Relaxed structures: P4/nmm BiOBr(001) on F-43m GaAs(100)

2 cells of BiOBr(001) on 2 of GaAs(100), with [1-10] along [001]; the film is strained by +1.8% and +1.8% in the plane and −2.1% along its normal. The learned potential PET-MAD placed the film on the substrate, for up to three pairs of terminations. DFT then relaxed up to 6 Å on each side of the interface, with the rest of the substrate held and the rest of the film rigid, and the same atoms of each slab alone.

The interface (16 As, 12 Bi, 12 Br, 16 Ga and 12 O atoms), relaxed in r2SCAN+rVV10:
68
Lattice="3.9949 3.9949 0 -3.9949 3.9949 0 0 0 57.6" pbc="T T F"
Ga -3.994 3.994 6.731
As -0.006 2.286 6.826
As -0.003 5.702 6.826
Ga 1.994 1.995 8.334
Ga 1.993 5.991 8.333
As -2 3.992 9.781
As 1.999 3.991 9.78
Ga 0 0 11.189
Ga 0 3.995 11.189
As 0 1.998 12.601
As 0 5.992 12.601
Ga -1.998 1.998 14.014
Ga 1.998 1.998 14.014
As -1.998 3.995 15.426
As 1.997 3.995 15.426
Ga 0 0 16.838
Ga 0 3.995 16.838
As 0 1.998 18.251
As 0 5.992 18.251
Ga -1.998 1.998 19.663
Ga 1.998 1.998 19.663
As -1.998 3.995 21.076
As 1.997 3.995 21.076
Ga 0 0.001 22.497
Ga 0 3.996 22.486
As -0.002 2.006 23.898
As -0.001 5.985 23.898
Ga -1.999 1.999 25.333
Ga 1.996 1.999 25.333
As -2.289 3.997 26.819
As 2.283 3.997 26.82
Ga -0.003 3.997 27.12
Br -0.005 2.042 29.449
Br -0.005 5.953 29.449
Bi -1.99 3.997 30.96
Bi 1.978 3.997 30.96
O 1.992 2 32.171
O -0.006 3.996 32.174
O 3.989 3.997 32.168
O 1.993 5.995 32.171
Bi -0.006 1.99 33.392
Bi -0.006 6.004 33.391
Br -2.003 3.997 34.893
Br 1.992 3.997 34.893
Br -0.005 2 37.408
Br -0.005 5.995 37.408
Bi -2.003 3.997 38.919
Bi 1.992 3.997 38.919
O 1.992 1.999 40.14
O -0.005 3.996 40.14
O 3.99 3.996 40.14
O 1.992 5.994 40.14
Bi -0.006 1.998 41.361
Bi -0.006 5.993 41.361
Br -2.003 3.997 42.871
Br 1.992 3.997 42.871
Br -0.005 2 45.386
Br -0.005 5.995 45.386
Bi -2.009 3.998 46.894
Bi 1.986 3.998 46.894
O 1.99 1.998 48.111
O -0.008 3.998 48.111
O 3.987 3.998 48.111
O 1.99 5.994 48.111
Bi -0.014 1.995 49.324
Bi -0.014 5.99 49.324
Br -2.004 4.003 50.883
Br 1.991 4.003 50.883

The strained slab of P4/nmm BiOBr(001) alone (12 Bi, 12 Br and 12 O atoms), relaxed in r2SCAN+rVV10:
36
Lattice="3.9949 3.9949 0 -3.9949 3.9949 0 0 0 34.56" pbc="T T F"
Br -0.002 2.002 6.536
Br 0 5.996 6.536
Bi -2.006 3.994 8.095
Bi 1.988 3.993 8.093
O 1.994 2 9.306
O -0.002 3.995 9.308
O 3.992 3.995 9.305
O 1.994 5.994 9.307
Bi -0.005 2.001 10.524
Bi -0.006 5.997 10.524
Br -1.998 3.993 12.034
Br 1.997 3.993 12.034
Br 0 1.996 14.549
Br 0 5.991 14.549
Bi -1.998 3.994 16.06
Bi 1.997 3.994 16.06
O 1.997 1.996 17.281
O 0 3.993 17.281
O 1.997 5.991 17.281
O 0 7.988 17.281
Bi -0.002 1.995 18.502
Bi -0.002 5.99 18.502
Br -1.998 3.993 20.012
Br 1.997 3.993 20.012
Br 0 1.996 22.527
Br 0 5.991 22.527
Bi -2.004 3.994 24.034
Bi 1.991 3.994 24.034
O 1.995 1.995 25.252
O -0.003 3.995 25.252
O 3.992 3.995 25.252
O 1.995 5.99 25.252
Bi -0.009 1.992 26.465
Bi -0.009 5.987 26.465
Br -2 3.999 28.024
Br 1.995 3.999 28.024

The interface (16 As, 12 Bi, 12 Br, 16 Ga and 12 O atoms), relaxed in r2SCAN+rVV10:
68
Lattice="3.9949 3.9949 0 -3.9949 3.9949 0 0 0 60.48" pbc="T T F"
As 0.002 5.972 6.664
Ga -1.498 5.989 8.449
Ga 1.494 5.989 8.456
As -1.999 3.994 9.775
As 1.998 3.991 9.777
Ga 0 0.022 11.209
Ga -0.001 3.974 11.208
As 0 1.998 12.623
As 0 5.992 12.623
Ga -1.998 1.998 14.036
Ga 1.998 1.998 14.036
As -1.998 3.995 15.448
As 1.997 3.995 15.448
Ga 0 0 16.861
Ga 0 3.995 16.861
As 0 1.998 18.273
As 0 5.992 18.273
Ga -1.998 1.998 19.686
Ga 1.998 1.998 19.686
As -1.998 3.995 21.098
As 1.997 3.995 21.098
Ga 0 0 22.51
Ga 0 3.995 22.51
As -0.033 1.998 23.936
As 0.025 5.992 23.912
Ga -1.986 5.993 25.275
Ga 1.967 5.993 25.406
As 2.059 3.926 26.772
As -1.936 4.065 26.772
Ga 0.068 0.476 28.117
Ga 0.068 3.521 28.117
As -0.69 1.999 29.715
Br -2.128 4.013 32.354
Br 1.867 3.985 32.354
Bi -0.126 2.002 33.876
Bi -0.131 5.997 33.903
O 1.871 2.001 35.105
O -0.127 3.999 35.105
O 3.868 3.999 35.105
O 1.87 5.996 35.105
Bi -2.126 3.997 36.321
Bi 1.87 4 36.321
Br -0.126 2.001 37.828
Br -0.126 5.996 37.828
Br -2.123 3.999 40.343
Br 1.872 3.999 40.343
Bi -0.126 2.002 41.854
Bi -0.126 5.997 41.854
O 1.872 2.001 43.075
O -0.126 3.999 43.075
O 3.869 3.999 43.075
O 1.872 5.995 43.075
Bi -2.124 3.997 44.296
Bi 1.871 3.997 44.296
Br -0.126 2.001 45.806
Br -0.126 5.996 45.806
Br -2.123 3.999 48.321
Br 1.872 3.999 48.321
Bi -0.131 2.002 49.828
Bi -0.131 5.997 49.828
O 1.869 2.002 51.046
O -0.128 3.998 51.046
O 3.867 3.998 51.046
O 1.869 5.997 51.046
Bi -2.132 3.994 52.258
Bi 1.863 3.995 52.258
Br -0.127 2.007 53.818
Br -0.127 6.002 53.818
